Relaxed structures: amorphous SiO2/HfO2 with an oxide layer of 75% Cs and 25% Gd

Each slab has the added oxide between SiO2 below and HfO2 above. Learned potentials melted, quenched and relaxed it. DFT then relaxed only its middle, for up to 12 steps.

A slab (Cs6Gd2Hf24O102Si24), relaxed in r2SCAN:
158
Lattice="10.5 0 0 0 10.5 0 0 0 31" pbc="T T F"
O 8.5 3.417 5.283
O 6.526 1.433 5.802
Si 7.221 2.867 6.203
O 3.839 0.305 6.371
O 5.876 3.805 6.416
Si 9.366 3.855 6.673
Si 5.399 0.698 6.768
O 9.153 5.465 6.825
O 0.466 3.497 6.893
O 6.089 9.77 7.036
O 1.533 9.385 7.222
Si 2.679 0.043 7.519
O 3.312 3.668 7.516
O 8.234 2.994 7.555
O 7.688 7.738 7.613
Si 4.943 3.433 7.726
O 1.906 1.447 7.751
Si 1.785 3.06 7.818
Si 8.811 6.591 7.946
O 5.182 1.82 7.958
O 10.291 7.312 8.138
Si 6.584 8.789 8.203
Si 1.046 8.331 8.401
O 2.461 7.602 8.845
O 5.242 8.067 8.826
O 5.672 4.279 8.906
O 3.459 9.999 8.865
O 8.081 5.749 9.143
O 1.367 3.552 9.314
O 7.314 9.8 9.252
Si 3.756 8.474 9.397
O 0.505 9.265 9.615
Si 6.815 4.946 9.81
Si 8.06 10.249 10.627
O 8.977 1.083 10.731
O 7.49 3.832 10.769
Si 1.485 3.55 10.927
O 5.893 5.801 10.868
O 3.711 8.247 11.005
Si 0.131 8.859 11.133
O 9.002 9.067 11.25
O 2.855 2.829 11.29
O 0.371 7.317 11.449
O 0.22 2.727 11.468
O 6.942 0.094 11.698
O 1.352 4.987 11.688
O 9.221 5.351 12.014
O 4.55 1.084 12.089
Si 9.531 1.868 12.058
O 1.048 9.8 12.066
Si 8.057 4.277 12.229
Si 5.407 5.21 12.328
Si 0.203 5.972 12.363
O 4.529 3.903 12.554
Si 4.137 8.02 12.551
Si 5.688 0.115 12.651
Si 3.648 2.345 12.684
O 5.364 9.028 12.818
O 8.512 2.86 12.861
O 4.618 6.509 12.94
O 6.852 4.962 13.117
O 2.205 1.501 13.216
Si 1.107 0.351 13.305
O 10.072 0.932 13.288
O 3.007 8.354 13.654
O 0.289 6.224 13.916
O 6.132 0.602 14.127
Cs 8.078 8.306 14.227
O 4.166 2.368 14.363
O 1.314 10.01 14.703
Cs 2.612 5.239 14.87
Si 2.727 9.221 15.028
Si 4.899 1.119 15.095
O 3.887 10.345 15.225
O 2.625 8.266 16.301
O 5.622 1.504 16.468
Cs 5.743 4.394 16.821
Cs 9.171 2.845 16.964
Cs 10.393 7.084 17.168
O 6.387 8.753 17.304
Hf 6.156 0.192 17.915
O 8.093 0.45 18.091
O 7.822 5.881 18.229
Gd 3.611 8.229 18.337
Cs 0.995 0.363 18.432
O 4.212 10.391 18.357
O 5.04 6.577 18.676
Hf 7.049 7.602 18.82
O 10.295 4.864 19
O 2.067 6.967 19.572
O 8.845 8.379 19.709
O 6.049 1.212 19.829
O 8.681 2.995 19.916
O 6.055 9.118 19.946
O 6.172 4.082 19.957
Hf 8.246 4.924 20.016
O 2.839 9.32 20.111
O 2.697 1.606 20.231
O 2.934 4.466 20.164
Gd 8.187 0.098 20.284
Hf 4.211 0.313 20.427
Hf 1.027 5.412 20.395
Hf 4.746 5.431 20.364
O 6.756 6.565 20.685
O 10.137 0.91 20.842
O 9.495 6.066 21.071
Hf 6.302 2.695 21.557
Hf 2.911 2.968 21.595
O 4.305 6.962 21.572
Hf 2.514 8.064 21.606
Hf 9.535 2.515 21.669
Hf 9.76 7.945 21.653
Hf 6.02 8.145 21.722
O 4.548 1.701 21.912
O 0.916 3.737 21.851
O 7.796 1.465 22.026
O 1.089 6.71 21.97
O 7.889 4.098 22.088
O 4.579 4.191 22.094
O 7.939 8.99 22.105
O 0.831 9.196 22.071
O 4.44 9.456 22.109
O 9.678 2.898 23.749
O 2.677 8.143 23.742
O 6.176 8.146 23.746
O 2.675 2.891 23.751
O 6.172 2.895 23.753
O 9.676 8.148 23.75
O 2.678 0.169 23.944
O 6.178 0.174 23.939
O 9.678 0.174 23.936
O 2.676 5.417 23.938
O 6.178 5.421 23.941
O 9.675 5.425 23.947
Hf 0.923 4.306 24.233
Hf 4.426 4.302 24.232
Hf 7.927 4.308 24.234
Hf 0.927 9.556 24.228
Hf 4.428 9.556 24.228
Hf 7.928 9.557 24.229
Hf 2.677 1.64 25.335
Hf 6.178 1.639 25.334
Hf 9.678 1.641 25.331
Hf 2.678 6.89 25.326
Hf 6.178 6.893 25.329
Hf 9.677 6.895 25.335
O 0.923 2.933 25.707
O 4.422 2.935 25.711
O 7.929 2.933 25.704
O 0.929 8.185 25.701
O 4.426 8.185 25.7
O 7.926 8.187 25.702
O 0.925 0.491 25.757
O 4.43 0.493 25.756
O 7.928 0.492 25.757
O 0.929 5.744 25.758
O 4.427 5.743 25.752
O 7.925 5.745 25.763

A slab (Cs6Gd2Hf24O102Si24), relaxed in r2SCAN:
158
Lattice="10.5 0 0 0 10.5 0 0 0 30" pbc="T T F"
O 8.848 3.365 5.25
O 1.021 2.878 5.27
O 9.662 0.844 5.4
O 3.728 3.622 5.435
O 8.934 8.699 5.397
O 1.872 5.429 5.457
O 8.555 5.945 5.479
O 5.6 1.878 5.738
O 6.349 4.383 5.731
Si 10.038 2.383 5.79
Si 2.183 3.877 5.865
Si 7.954 4.515 5.996
O 3.03 7.819 6.084
Si 8.817 10.15 6.132
Si 5.149 3.364 6.183
Si 9.135 7.288 6.199
O 7.244 10.468 6.249
O 4.617 9.996 6.252
Si 1.817 6.752 6.412
O 0.26 7.228 6.376
Si 5.798 0.552 6.628
Si 4.233 8.568 6.919
O 5.679 7.827 7.114
O 10.024 2.492 7.417
O 2.139 3.711 7.486
O 8.171 4.303 7.611
O 8.223 7.359 7.557
O 9.385 9.998 7.633
O 4.959 3.397 7.811
O 2.187 6.271 7.923
O 5.723 0.973 8.21
Si 6.803 7.678 8.283
Si 9.48 3.697 8.359
O 3.749 8.803 8.433
O 1.15 9.013 8.43
O 0.044 4.913 8.462
Si 1.66 4.864 8.518
Si 10.202 9.527 8.914
Si 5.308 2.361 9
O 2.591 0.405 9.234
O 6.582 6.4 9.256
O 6.984 8.952 9.321
Si 2.485 9.304 9.273
O 9.192 2.99 9.762
O 9.47 8.384 9.817
O 10.315 0.305 9.9
O 4.064 2.252 10.019
O 6.354 2.984 10.078
O 2.109 4.792 10.077
Si 2.795 1.399 10.458
O 1.526 2.367 10.629
Si 8.065 8.769 10.551
Si 7.248 6.043 10.697
O 8.554 5.143 10.77
O 2.32 8.817 10.823
Si 9.105 3.524 11.31
Si 1.56 3.837 11.277
Si 9.814 0.431 11.436
O 7.539 7.504 11.435
O 6.045 5.276 11.499
O 8.387 10.042 11.517
Si 6.249 3.652 11.57
O 0.077 4.189 11.821
O 2.939 0.594 11.865
O 9.574 1.905 11.977
O 7.701 3.349 12.222
Si 2.08 9.718 12.22
O 0.465 10.157 12.338
O 2.555 3.889 12.548
O 5.104 3.123 12.577
Si 3.873 3.678 13.531
O 2.543 9.002 13.537
Cs 5.262 7.537 13.632
Cs 1.03 6.445 13.669
O 4.115 5.085 14.281
Cs 0.619 2.26 14.586
O 3.638 2.649 14.738
Cs 7.133 2.165 14.829
O 9.091 4.226 15.287
Cs 3.741 10.438 15.896
Cs 9.308 9.157 16.011
Gd 3.849 4.336 16.426
O 7.436 6.619 16.437
Hf 9.067 5.495 16.628
O 0.263 6.521 16.631
O 1.716 3.547 16.883
O 4.238 6.649 16.911
O 5.708 3.272 17.14
O 6.174 9.228 17.149
Hf 5.955 7.193 17.637
Gd 1.77 6.942 18.213
O 8.49 4.64 18.383
O 0.435 8.773 18.518
O 0.239 1.381 18.573
O 8.338 8.641 18.626
O 2.977 8.894 18.614
O 2.859 1.458 18.678
O 7.711 1.484 18.664
Hf 1.605 3.084 18.734
Hf 6.777 3.488 18.727
O 2.869 4.85 18.681
Hf 6.897 9.978 18.879
O 5.769 5.402 19
Hf 1.445 10.327 19.169
O 5.827 8.117 19.477
O 0.158 6.523 19.781
O 5.241 0.044 19.905
O 0.059 3.462 19.989
Hf 9.281 1.524 20.102
O 5.315 3.114 20.061
Hf 9.556 8.381 20.109
Hf 4.163 4.962 20.161
Hf 9.336 5.084 20.232
Hf 4.124 8.692 20.209
Hf 4.072 1.584 20.287
O 3.281 6.816 20.55
O 8.076 3.287 20.645
O 0.051 10.28 20.558
O 8.058 10.307 20.65
O 2.836 3.275 20.681
O 8.273 6.781 20.722
O 2.818 10.339 20.754
O 4.061 1.548 22.326
O 9.308 1.545 22.306
O 4.059 5.046 22.325
O 9.308 5.04 22.31
O 4.061 8.542 22.324
O 9.309 8.545 22.308
O 1.533 1.544 22.513
O 6.779 1.541 22.51
O 1.534 5.04 22.516
O 6.779 5.042 22.503
O 1.535 8.545 22.515
O 6.78 8.541 22.5
Hf 2.651 3.292 22.811
Hf 7.897 3.292 22.788
Hf 2.651 6.793 22.808
Hf 7.899 6.792 22.788
Hf 2.649 10.295 22.808
Hf 7.897 10.291 22.787
Hf 0.056 1.541 23.896
Hf 5.316 1.54 23.907
Hf 0.06 5.039 23.898
Hf 5.316 5.041 23.905
Hf 0.06 8.543 23.896
Hf 5.317 8.539 23.903
O 1.208 3.289 24.332
O 4.021 3.296 24.285
O 6.464 3.293 24.321
O 9.266 3.291 24.263
O 1.206 6.792 24.325
O 4.02 6.793 24.284
O 6.465 6.792 24.319
O 9.267 6.793 24.262
O 1.205 10.292 24.329
O 4.02 10.295 24.28
O 6.463 10.286 24.321
O 9.264 10.297 24.262

A slab (Cs6Gd2Hf24O102Si24), relaxed in r2SCAN:
158
Lattice="10.5 0 0 0 10.5 0 0 0 30" pbc="T T F"
O 0.013 8.662 5.045
O 0.058 4.29 5.053
O 8.322 10.027 5.123
O 9.067 2.102 5.161
O 1.52 6.485 5.295
O 8.272 7.332 5.318
O 6.614 1.457 5.442
O 2.605 4.09 5.418
O 2.578 8.879 5.384
O 8.034 4.657 5.515
Si 9.26 3.594 5.722
Si 9.034 8.709 5.694
Si 8.101 0.973 5.797
Si 1.323 4.971 5.792
Si 1.286 8.006 5.773
O 4.821 10.1 5.808
O 4.25 2.17 5.902
O 4.728 7.453 5.939
O 4.949 4.838 6.24
Si 3.943 8.838 6.235
Si 5.319 1.043 6.298
Si 3.852 3.66 6.33
Si 8.076 6.075 6.322
Si 5.199 6.271 6.945
O 6.773 6.34 7.206
O 9.481 3.463 7.339
O 9.126 8.83 7.319
O 8.233 0.871 7.42
O 1.112 4.947 7.42
O 9.29 6.03 7.403
O 1.049 8.034 7.385
O 3.565 8.89 7.814
O 5.707 0.946 7.888
O 3.523 3.583 7.89
Si 10.117 4.784 8.043
Si 10.39 8.672 8.321
O 4.507 6.543 8.392
Si 7.152 0.854 8.639
O 1.491 1.993 8.667
O 0.24 10.133 8.846
Si 4.028 7.991 9.087
Si 2.872 2.882 9.217
O 10.067 7.552 9.411
O 7.547 2.081 9.643
O 10.11 4.69 9.62
O 7.231 10.055 9.562
Si 0.83 0.868 9.688
O 5.379 8.314 9.914
O 2.685 8.116 10.035
O 3.869 2.029 10.061
O 2.472 4.212 10.199
Cs 5.721 4.596 10.401
O 10.086 1.586 10.472
Si 6.635 9.051 10.714
O 1.755 0.043 10.829
Si 8.583 2.047 10.909
Si 9.552 7.631 10.921
O 8.022 8.127 10.965
Si 9.825 4.675 11.207
Si 1.853 8.927 11.203
O 8.576 3.657 11.39
O 9.495 6.184 11.643
O 0.274 8.53 11.576
Si 2.128 4.612 11.727
O 0.605 4.066 11.983
O 2.054 6.21 12.023
O 6.166 9.552 12.109
O 8.09 1.363 12.244
Cs 4.326 0.984 12.574
O 2.713 8.627 12.569
O 3.111 3.992 12.872
Si 2.812 7.091 13.216
O 4.286 6.321 13.28
O 5.573 3.945 13.725
Gd 7.515 2.906 13.766
Cs 8.435 9.207 13.785
Si 4.21 4.762 13.929
Cs 0.831 1.922 14.024
O 8.966 4.388 14.136
O 2.212 7.09 14.688
O 8.03 1.365 15.181
O 3.634 4.896 15.425
Hf 9.551 5.036 15.86
O 0.977 4.189 16.02
Cs 5.479 7.78 16.196
O 0.188 6.687 16.344
Hf 2.124 5.917 16.43
O 8.575 9.297 16.721
Hf 8.776 0.759 16.845
O 0.241 1.139 16.828
O 8.118 6.201 16.758
O 9.181 3.599 17.139
Hf 9.378 7.67 17.626
Hf 0.707 3.186 17.849
O 3.153 6.909 17.781
O 3.104 9.678 17.824
Hf 1.501 0.157 18.26
O 7.794 1.572 18.307
O 0.561 8.617 18.273
O 2.168 1.99 18.384
O 1.498 4.921 18.496
Gd 7.709 4.725 18.638
O 5.569 4.521 18.755
O 9.496 6.05 19.017
O 5.203 8.644 19.124
Cs 4.927 1.533 19.271
Hf 3.26 8.233 19.253
O 10.209 0.305 19.357
O 8.67 8.425 19.447
O 10.229 3.285 19.639
Hf 8.835 1.604 20.009
Hf 0.409 5.359 20.142
O 6.748 6.509 20.131
Hf 6.793 8.482 20.233
Hf 0.072 8.874 20.263
O 2.032 9.744 20.254
Hf 5.012 5.275 20.438
O 1.16 7.182 20.495
O 7.824 3.379 20.591
O 7.545 10.482 20.618
O 3.799 3.789 20.934
O 3.693 6.731 20.882
O 9.515 1.108 21.831
O 4.643 9.352 21.93
O 1.672 1.534 21.981
O 1.345 4.827 22.01
O 9.589 5.888 22.126
O 6.173 5.102 22.242
O 9.761 8.719 22.182
O 7.077 8.476 22.324
Hf 2.68 3.271 22.488
Hf 7.664 3.584 22.509
Hf 2.966 10.426 22.523
Hf 8.106 10.322 22.591
O 6.97 1.662 22.664
Hf 2.572 6.533 22.745
O 2.114 8.502 22.86
O 3.993 1.822 23.015
Hf 8.244 7.005 23.271
Hf 0.164 1.507 23.434
O 3.608 4.728 23.494
O 9.297 3.002 23.555
Hf 10.453 4.815 23.651
Hf 5.452 8.642 23.727
Hf 0.337 8.786 23.892
O 1.485 0.057 24.044
O 8.174 5.078 23.957
O 4.155 7.055 23.953
Hf 5.579 1.412 24.097
O 1.26 3.195 24.076
Hf 5.462 5.315 24.057
O 1.036 6.475 24.137
O 9.486 10.463 24.099
O 6.77 10.223 24.217
O 4.257 10.204 24.256
O 6.541 7.028 24.49
O 5.91 3.362 24.571
O 9.303 7.763 24.664

A slab (Cs6Gd2Hf24O102Si24), relaxed in r2SCAN:
158
Lattice="10.5 0 0 0 10.5 0 0 0 30" pbc="T T F"
O 4.976 3.59 5.189
O 7.311 4.863 5.241
O 5.118 6.359 5.25
O 6.064 8.851 5.302
O 5.819 0.955 5.391
O 8.28 0.032 5.522
O 8.697 2.614 5.495
O 0.345 1.408 5.568
O 3.318 1.573 5.668
Si 5.746 4.946 5.706
Si 4.845 2.131 5.941
O 3.46 8.271 5.905
Si 6.719 10.214 5.926
O 9.864 5.05 5.999
Si 5.002 7.804 5.979
Si 9.296 1.217 6.072
Si 8.514 4.124 6.053
Si 1.825 1.175 6.246
O 1.703 10.051 6.251
O 1.164 7.209 6.457
Si 2.095 8.552 6.731
Si 0.31 5.913 7.031
O 5.679 4.941 7.338
O 1.847 2.175 7.534
O 5.481 2.404 7.451
O 7.958 3.794 7.55
O 5.318 7.782 7.579
O 6.62 9.999 7.564
O 9.252 0.925 7.701
O 1.253 4.799 7.763
Si 6.4 3.652 8.022
O 9.771 6.56 8.056
O 2.117 8.838 8.33
Si 1.799 3.466 8.512
Si 5.643 9.071 8.513
O 8.858 8.914 8.73
O 4.357 10.012 8.831
O 3.28 3.931 9.05
Si 8.971 0.032 9.057
Si 9.359 7.489 9.323
Si 2.945 9.628 9.46
O 5.95 3.83 9.588
O 0.951 2.845 9.757
O 5.93 8.226 9.882
O 7.657 0.378 9.955
O 10.228 0.424 10.004
O 2.281 0.466 9.964
Si 4.437 4.235 10.177
O 4.463 5.934 10.422
O 8.259 6.808 10.35
Si 0.969 1.348 10.471
O 10.357 7.851 10.598
O 3.491 8.631 10.722
Si 4.817 7.447 10.766
O 4.128 3.507 11.549
Si 7.452 0.023 11.58
Si 8.994 7.634 11.656
O 5.786 10.295 11.665
O 8.195 9.057 11.809
O 1.187 1.51 12.024
Si 4.558 9.469 12.236
O 5 7.865 12.351
Cs 7.61 4.131 12.514
O 7.905 1.1 12.612
Cs 1.769 6.355 12.914
Gd 3.009 2.189 12.998
O 9.333 6.896 12.985
O 3.545 10.243 13.123
O 1.757 3.77 13.823
Cs 10.252 10.313 13.949
O 6.135 4.951 14.963
Si 1.33 3.02 15.214
O 2.656 1.97 15.303
O 10.435 2.301 15.258
Cs 7.709 2.058 15.863
Cs 8.784 6.206 16.053
O 3.719 5.436 16.217
Cs 3.89 8.643 16.168
Si 5.407 5.22 16.348
O 1.427 4.099 16.492
Gd 4.014 2.061 17.149
Si 2.349 5.332 17.083
O 5.928 6.592 17.096
O 5.398 0.44 17.174
O 5.512 3.789 17.232
O 1.545 6.73 17.197
O 2.561 4.766 18.602
O 2.228 1.781 18.735
O 7.542 5.284 18.846
O 7.34 8.896 18.789
O 7.349 1.917 18.853
O 4.852 8.772 18.938
O 2.111 9.034 18.867
O 10.117 8.959 18.887
O 10.2 1.863 18.994
O 10.408 5.355 19
Hf 6.105 0.09 19.07
Hf 6.169 7.111 19.125
Hf 0.856 7.321 19.102
O 4.871 1.996 19.162
O 5.017 5.394 19.216
Hf 0.902 3.536 19.292
Hf 6.22 3.678 19.314
Hf 0.916 0.142 19.377
Hf 8.689 1.863 20.427
Hf 8.825 5.383 20.408
O 2.37 6.996 20.351
Hf 3.533 8.844 20.425
Hf 8.676 8.886 20.394
Hf 3.472 1.856 20.547
Hf 3.559 5.315 20.498
O 7.604 0.127 20.605
O 7.629 7.109 20.59
O 2.299 3.567 20.73
O 7.657 3.632 20.75
O 4.847 0.073 20.821
O 2.315 0.153 20.786
O 10.14 7.182 20.832
O 10.114 0.11 20.915
O 10.146 3.611 20.89
O 4.839 7.171 20.933
O 4.865 3.623 20.974
O 3.706 1.875 22.57
O 8.957 1.87 22.569
O 3.709 5.367 22.564
O 8.956 5.372 22.565
O 3.706 8.884 22.562
O 8.955 8.883 22.561
O 0.982 1.873 22.768
O 6.232 1.869 22.759
O 0.979 5.37 22.762
O 6.23 5.366 22.765
O 0.979 8.874 22.758
O 6.229 8.869 22.762
Hf 10.366 7.123 23.049
Hf 5.113 0.12 23.05
Hf 10.363 0.123 23.053
Hf 5.114 3.616 23.056
Hf 10.365 3.619 23.056
Hf 5.119 7.118 23.052
Hf 2.451 5.37 24.147
Hf 2.45 8.874 24.146
Hf 7.702 8.871 24.147
Hf 2.45 1.871 24.156
Hf 7.697 1.867 24.151
Hf 7.702 5.366 24.15
O 3.739 0.123 24.524
O 8.988 0.119 24.526
O 3.741 3.621 24.528
O 8.989 3.622 24.524
O 3.743 7.123 24.517
O 8.993 7.124 24.518
O 1.297 0.12 24.58
O 6.546 0.12 24.576
O 1.301 3.624 24.582
O 6.549 3.615 24.581
O 1.304 7.122 24.57
O 6.554 7.118 24.576

A slab (Cs6Gd2Hf24O102Si24), relaxed in r2SCAN:
158
Lattice="10.5 0 0 0 10.5 0 0 0 31" pbc="T T F"
O 4.485 0.013 5.186
O 4.401 7.62 5.249
O 4.502 2.638 5.733
O 2.312 8.982 5.826
Si 3.951 9.093 5.785
O 3.802 5.15 5.928
Si 5.057 1.201 6.183
O 6.688 1.162 6.348
Si 4.222 6.594 6.529
O 2.048 3.235 6.56
Si 3.596 3.694 6.577
O 0.42 6.954 6.963
Si 1.615 8.083 7.035
O 8.996 0.065 7.235
O 10.227 4.294 7.186
O 4.698 9.013 7.249
O 5.656 6.439 7.272
O 2.917 7.122 7.444
O 8.428 6.353 7.462
Si 7.608 0.792 7.664
O 4.47 0.941 7.7
Si 0.862 3.185 7.661
Si 9.959 5.845 7.702
O 0.477 1.61 7.844
O 0.916 9.347 7.836
Si 10.395 0.1 8.097
O 4.059 3.789 8.124
Si 6.963 6.134 8.164
Si 5.059 10.08 8.397
O 8.03 2.126 8.536
O 6.933 4.547 8.455
O 6.671 10.283 8.563
O 1.39 3.783 9.087
Si 7.085 3.169 9.339
O 10.466 5.966 9.262
O 5.668 2.421 9.516
O 6.841 7.057 9.524
Si 4.232 3.156 9.587
O 4.178 9.721 9.653
O 9.957 10.395 9.655
Si 0.619 4.75 10.134
O 3.202 2.077 10.231
O 9.845 3.935 10.608
O 4.378 4.38 10.664
O 7.522 3.246 10.901
O 8.486 8.561 10.949
Si 7.061 7.801 10.957
Si 9.848 9.469 10.98
O 0.672 8.564 11.191
Si 4.328 9.402 11.207
O 1.482 5.078 11.441
O 5.87 8.875 11.386
O 3.265 8.285 11.654
Si 3.045 1.618 11.792
Si 8.856 3.534 11.772
O 4.028 0.3 12.011
O 1.478 1.494 12.128
O 6.967 6.724 12.162
Si 4.405 4.258 12.283
O 9.742 10.413 12.284
Si 1.781 8.459 12.412
O 9.478 2.345 12.62
O 3.792 2.785 12.69
O 8.479 4.702 12.837
O 5.895 4.38 12.878
Si 0.095 1.144 12.991
O 3.549 5.447 12.951
Si 1.891 5.486 12.981
Si 7.083 5.466 13.194
O 1.479 7.03 13.157
O 1.836 9.565 13.508
Cs 6.522 1.463 13.968
O 1.442 4.647 14.251
Cs 4.679 8.009 14.379
O 0.146 1.068 14.546
O 6.983 5.938 14.703
Cs 9.755 8.796 14.939
Cs 9.373 3.389 15.557
O 6.555 3.525 16.277
Cs 2.322 1.355 16.37
Gd 2.059 5.208 16.378
O 0.809 6.935 16.561
Hf 6.468 5.556 16.721
O 6.576 0.6 16.84
O 6.037 7.536 16.85
O 4.32 5.297 16.985
O 8.395 5.625 17.47
O 0.678 4.11 17.559
Hf 6.471 2.296 17.822
Hf 9.988 6.746 17.989
Cs 3.376 8.113 17.981
Gd 6.721 9.24 17.993
O 8.682 8.265 18.147
O 4.597 2.712 18.295
O 0.266 0.763 18.617
O 6.249 4.803 18.706
O 8.26 2.792 18.757
O 2.421 5.651 18.786
Hf 4.191 4.631 18.954
O 3.048 0.153 19.142
O 0.365 8.287 19.296
Hf 1.088 4.29 19.522
O 2.752 3.217 19.578
O 5.93 1.188 19.702
Hf 9.411 1.404 19.733
Hf 8.003 4.779 19.708
O 9.978 5.575 19.689
O 8.054 10.31 19.727
O 5.701 8.791 19.988
Hf 1.372 9.938 19.96
Hf 3.898 1.647 20.145
O 7.699 6.782 20.223
Hf 8.969 8.506 20.25
O 10.414 2.888 20.689
O 4.601 5.688 20.796
Hf 6.348 10.395 21.133
O 10.176 10.429 21.081
O 7.356 3.835 21.257
Hf 5.904 7.187 21.313
O 1.782 4.652 21.478
O 1.874 8.965 21.529
O 2.238 1.457 21.568
O 4.684 3.06 21.613
O 4.586 0.41 21.831
O 7.532 8.879 21.804
O 9.917 7.88 21.982
Hf 1.001 2.912 22.486
Hf 3.637 4.676 22.493
O 4.692 8.044 22.575
Hf 6.345 3.053 22.901
Hf 0.658 6.473 22.915
O 7.026 6.636 22.933
Hf 0.543 9.824 22.927
O 7.175 0.869 23.028
O 2.63 6.239 23.173
Hf 3.534 1.148 23.408
O 0.223 4.573 23.454
Hf 8.396 8.191 23.489
O 0.182 1.405 23.55
O 2.781 3.076 23.58
O 8.203 3.279 23.746
O 5.415 4.7 23.682
O 2.248 10.203 23.711
O 1.162 8.114 23.959
Hf 3.253 8.272 23.963
O 9.338 9.87 24.106
O 5.25 1.89 24.232
O 9.459 6.613 24.195
Hf 6.289 10.455 24.645
Hf 8.972 1.529 24.666
Hf 6.057 6.413 24.705
O 4.37 10.004 24.663
O 6.855 8.484 24.815
Hf 9.096 4.656 24.88
O 4.303 7.144 25.207
O 7.442 5.414 25.679
O 7.529 0.837 25.835
O 9.694 3 25.785

A slab (Cs6Gd2Hf24O102Si24), relaxed in r2SCAN:
158
Lattice="10.5 0 0 0 10.5 0 0 0 30" pbc="T T F"
O 0.985 2.749 5.126
O 1.237 5.369 5.252
O 4.037 5.784 5.324
O 2.121 0.061 5.5
O 10.129 0.573 5.5
O 2.299 7.861 5.477
O 9.185 4.072 5.708
Si 1.067 1.28 5.835
Si 0.334 4.105 5.823
O 6.572 4.59 5.811
Si 2.515 6.272 5.8
O 8.583 8.67 5.805
O 7.373 2.01 5.888
O 6.233 7.219 5.871
Si 5.492 5.781 6.137
Si 7.741 3.559 6.339
O 6.373 9.893 6.345
Si 1.964 9.177 6.375
Si 9.562 9.841 6.413
Si 7.108 8.425 6.504
Si 7.122 0.737 6.903
O 0.416 9.106 6.925
O 8.574 0.166 7.43
O 1.441 1.63 7.404
O 0.587 4.054 7.424
O 2.531 6.176 7.418
O 5.068 5.57 7.698
O 2.905 9.26 7.701
O 7.752 3.458 7.995
O 3.155 3.699 7.968
Si 1.657 3.068 8.14
O 7.347 8.009 8.063
O 6.284 1.317 8.159
Si 3.575 5.255 8.252
O 4.758 8.08 9.009
Si 7.166 2.429 9.079
Si 3.314 8.804 9.176
Si 6.333 7.761 9.369
O 2.104 7.711 9.621
O 1.363 2.863 9.689
O 3.426 5.537 9.86
O 6.479 6.199 9.852
O 8.267 1.651 9.965
O 6.469 3.5 10.097
O 3.027 9.9 10.298
O 9.422 9.701 10.429
Si 7.115 4.944 10.631
O 0.917 5.523 10.615
Si 2.239 6.391 10.585
O 6.7 8.742 10.563
O 8.689 5.165 10.691
Si 9.078 0.674 10.982
Gd 0.971 9.204 11.102
Si 0.883 2.67 11.216
O 0.137 1.188 11.268
Si 10.049 5.545 11.584
O 9.878 7.283 11.579
Cs 5.021 0.81 11.745
O 10.313 3.705 11.765
O 2.229 2.524 12.127
O 2.326 7.115 12.057
Gd 8.132 8.611 12.085
O 6.689 4.851 12.227
O 4.857 6.687 12.182
O 8.268 0.401 12.355
O 4.31 3.962 12.81
Si 5.253 5.24 12.856
O 10.031 5.529 13.287
O 1.407 9.207 13.272
Si 2.928 3.248 13.432
Si 2.168 7.828 13.543
Si 5.145 7.487 13.616
O 6.372 8.475 13.617
O 2.002 4.532 13.794
Cs 8.571 2.956 13.983
O 3.704 8.08 14.139
Si 0.71 5.329 14.408
O 5.436 5.966 14.353
O 3.304 2.243 14.58
O 1.392 6.86 14.593
O 0.161 4.675 15.726
Cs 5.41 0.179 15.977
Cs 1.275 0.809 16.027
Cs 8.173 6.331 16.17
Cs 3.344 5.772 16.623
O 6.922 8.672 17.089
O 1.692 2.066 18.917
O 5.176 2.07 18.949
O 8.675 2.092 18.941
O 1.711 4.507 18.92
O 5.18 4.517 18.887
O 8.635 4.536 18.884
O 5.027 7.301 18.945
O 8.782 7.312 18.948
Hf 6.941 8.618 18.94
O 1.677 9.781 18.869
O 4.985 9.81 18.854
O 8.867 9.804 18.876
O 1.706 7.306 18.962
Hf 10.415 3.39 19.318
Hf 3.439 3.349 19.391
Hf 6.926 3.352 19.375
Hf 3.409 8.615 19.402
Hf 10.443 8.613 19.379
Hf 5.181 0.646 20.405
Hf 1.671 0.692 20.432
Hf 8.687 0.66 20.388
Hf 1.68 5.931 20.447
Hf 5.207 5.975 20.436
Hf 8.639 5.974 20.432
O 6.93 10.117 20.466
O 3.443 4.815 20.73
O 6.92 4.783 20.736
O 10.414 4.823 20.683
O 6.921 7.281 20.834
O 3.392 10.066 20.784
O 10.468 10.065 20.772
O 3.411 2.076 20.911
O 6.929 2.078 20.914
O 10.447 2.104 20.87
O 3.408 7.314 20.948
O 10.447 7.319 20.932
O 1.672 0.903 22.566
O 5.181 0.906 22.564
O 8.682 0.906 22.56
O 1.67 6.155 22.568
O 5.179 6.16 22.564
O 8.676 6.159 22.57
O 1.674 3.427 22.766
O 5.177 3.431 22.756
O 8.675 3.433 22.758
O 1.684 8.68 22.763
O 5.184 8.683 22.755
O 8.687 8.681 22.763
Hf 6.929 2.315 23.045
Hf 10.423 2.313 23.049
Hf 3.433 7.566 23.05
Hf 3.427 2.315 23.051
Hf 6.933 7.566 23.05
Hf 10.433 7.563 23.056
Hf 5.178 4.9 24.145
Hf 5.186 10.148 24.146
Hf 8.686 10.151 24.147
Hf 1.675 4.898 24.151
Hf 8.676 4.899 24.151
Hf 1.685 10.149 24.151
O 3.43 0.94 24.52
O 6.938 0.94 24.515
O 10.428 0.937 24.521
O 3.426 6.19 24.517
O 6.924 6.192 24.523
O 10.427 6.188 24.528
O 6.925 3.749 24.574
O 10.421 3.746 24.578
O 3.429 3.75 24.576
O 3.44 8.998 24.578
O 6.933 8.999 24.576
O 10.438 8.996 24.583
